Relaxed point defects in Sc2GeN (P63/mmc)

Each is one defect in a periodic cell, named by the atoms that it adds and removes. Nearby atoms may have rearranged, and its site needn't be the most stable one. Unless it was free, the lattice is the bulk crystal's, which may come from another functional.

One interstitial Ne atom (Ge18N18NeSc36), relaxed in PBEsol with the lattice free:
73
Lattice="9.651 -0.0054 0 4.8302 -8.3552 0 0 0 -13.5624" pbc="T T T"
N 3.207 -0.005 -13.532
Sc 6.386 -7.407 -12.415
Sc 9.68 -7.434 -12.363
Sc 12.87 -7.428 -12.403
Sc 4.816 -4.658 -12.404
Sc 8.025 -4.635 -12.421
Sc 3.227 -1.892 -12.363
Sc 6.44 -1.872 -12.379
Sc 9.626 -1.863 -12.421
Sc 11.213 -4.628 -12.327
Ne 7.018 -7.777 -10.177
Ge 11.438 -6.496 -10.177
Ge 4.633 -6.396 -10.177
Ge 8.806 -6.018 -10.177
Ge 3.294 -3.888 -10.177
Ge 6.335 -3.737 -10.177
Ge 9.214 -3.475 -10.177
Ge 1.563 -1.849 -10.177
Ge 4.906 -0.986 -10.177
Ge 8.013 -0.847 -10.177
Sc 9.681 -7.434 -7.991
Sc 12.87 -7.428 -7.951
Sc 4.816 -4.658 -7.951
Sc 11.213 -4.628 -8.027
Sc 3.227 -1.892 -7.991
Sc 6.44 -1.872 -7.975
Sc 6.386 -7.407 -7.939
Sc 8.025 -4.635 -7.933
Sc 9.626 -1.863 -7.933
N 4.829 -8.343 -6.756
N 6.418 -5.591 -6.756
N 9.649 -5.574 -6.763
N 12.844 -5.569 -6.771
N 4.822 -2.795 -6.769
N 11.251 -2.8 -6.763
N 3.207 -0.005 -6.822
N 6.431 -0.009 -6.769
N 8.027 -2.788 -6.732
Sc 8.044 -6.516 -5.576
Sc 11.246 -6.499 -5.579
Sc 3.199 -3.715 -5.579
Sc 9.649 -3.724 -5.551
Sc 1.613 -0.934 -5.576
Sc 4.816 -0.934 -5.586
Sc 4.809 -6.497 -5.534
Sc 6.42 -3.719 -5.543
Sc 8.029 -0.931 -5.543
Ge 6.464 -7.454 -3.396
Ge 9.63 -7.45 -3.396
Ge 12.82 -7.414 -3.396
Ge 8.04 -4.681 -3.396
Ge 11.291 -4.675 -3.396
Ge 4.777 -4.617 -3.396
Ge 3.219 -1.841 -3.396
Ge 6.396 -1.849 -3.396
Ge 9.67 -1.849 -3.396
Sc 4.809 -6.497 -1.257
Sc 8.044 -6.516 -1.216
Sc 11.246 -6.499 -1.213
Sc 3.199 -3.715 -1.213
Sc 6.42 -3.719 -1.248
Sc 9.649 -3.724 -1.241
Sc 1.613 -0.934 -1.216
Sc 4.816 -0.934 -1.205
Sc 8.029 -0.931 -1.248
N 8.027 -2.788 -0.06
N 4.829 -8.343 -0.036
N 6.418 -5.591 -0.036
N 9.649 -5.574 -0.028
N 12.844 -5.569 -0.021
N 4.822 -2.795 -0.023
N 11.251 -2.8 -0.029
N 6.431 -0.009 -0.023
